Relaxed point defects in SrGa2B2O7 (Cmcm)

Each is one defect in a periodic cell, named by the atoms that it adds and removes. Nearby atoms may have rearranged, and its site needn't be the most stable one. Unless it was free, the lattice is the bulk crystal's, which may come from another functional.

One Ga vacancy (B16Ga15O56Sr8, charge -2, atomic moments summing to 0.8 μB), loosely relaxed in r2SCAN:
95
Lattice="0 8.3725 -5.7021 0 8.3725 5.7021 11.7103 0 0" pbc="T T T"
Ga 9.266 7.644 -4.275
Ga 2.466 7.716 -4.276
O 7.379 7.828 -4.276
O 4.344 7.899 -4.28
B 7.149 9.183 -4.278
B 4.581 9.256 -4.281
O 5.888 9.767 -4.279
Sr 11.678 9.844 -4.275
O 8.223 10.005 -4.277
O 3.549 10.11 -4.282
O 4.337 4.204 -2.864
O 7.371 4.209 -2.859
O 10.192 8.333 -2.837
O 1.537 8.405 -2.838
O 4.372 12.529 -2.817
O 7.363 12.546 -2.843
Sr 5.824 2.65 -1.466
O 1.52 4.731 -1.451
O 3.505 6.743 -1.479
O 9.379 2.534 -1.424
O 2.358 2.562 -1.442
O 0.006 2.827 -1.419
B 1.29 3.381 -1.431
B 10.438 3.376 -1.422
O 10.186 4.726 -1.422
Ga 3.409 4.906 -1.41
Ga 8.3 4.893 -1.418
O 8.182 6.733 -1.416
O 5.846 7.014 -1.437
B 4.561 7.576 -1.409
B 7.121 7.571 -1.422
O 4.334 8.926 -1.421
O 7.373 8.919 -1.437
Ga 2.46 9.089 -1.357
Ga 9.263 9.065 -1.421
O 2.36 10.938 -1.41
O 9.38 10.907 -1.43
Sr 5.82 11.024 -1.392
O 0.007 11.201 -1.438
B 10.439 11.749 -1.433
B 1.29 11.756 -1.427
O 1.519 13.106 -1.412
O 10.186 13.099 -1.431
Ga 3.407 13.282 -1.445
Ga 8.3 13.265 -1.435
Sr 0.067 6.826 -1.335
O 1.329 8.492 -0.07
O 1.535 0.029 -0.012
O 4.376 4.153 -0.041
O 7.364 4.174 -0.01
O 10.181 8.355 0
O 4.337 12.583 0.007
O 7.371 12.58 0.005
O 10.19 16.707 -0.012
O 1.367 3.449 1.429
Ga 8.285 3.484 1.424
Ga 3.321 3.625 1.422
O 10.168 3.627 1.425
B 1.274 4.835 1.42
B 10.446 4.972 1.424
O 0.02 5.496 1.421
O 2.427 5.487 1.408
Sr 5.754 5.773 1.423
O 9.389 5.823 1.426
Ga 9.247 7.666 1.426
O 4.571 7.797 1.426
O 7.388 7.867 1.424
B 4.606 9.103 1.421
B 7.139 9.223 1.425
O 5.887 9.817 1.425
Sr 0.065 9.882 1.426
O 3.538 9.969 1.411
O 8.23 10.036 1.426
Ga 3.437 11.783 1.421
Ga 8.319 11.871 1.424
O 1.558 12.04 1.422
O 10.211 12.014 1.426
B 1.316 13.387 1.426
B 10.459 13.36 1.427
O 0.02 13.924 1.428
Sr 5.798 14.115 1.425
O 2.354 14.247 1.426
O 9.384 14.184 1.426
O 10.179 8.354 2.853
O 1.328 8.491 2.92
Sr 0.063 6.827 4.187
B 4.56 7.579 4.248
Ga 2.457 9.084 4.209
O 3.502 6.747 4.318
O 8.18 6.732 4.267
O 5.844 7.015 4.276
B 7.119 7.57 4.268
O 4.333 8.928 4.265
O 7.372 8.918 4.288
Ga 9.261 9.064 4.274
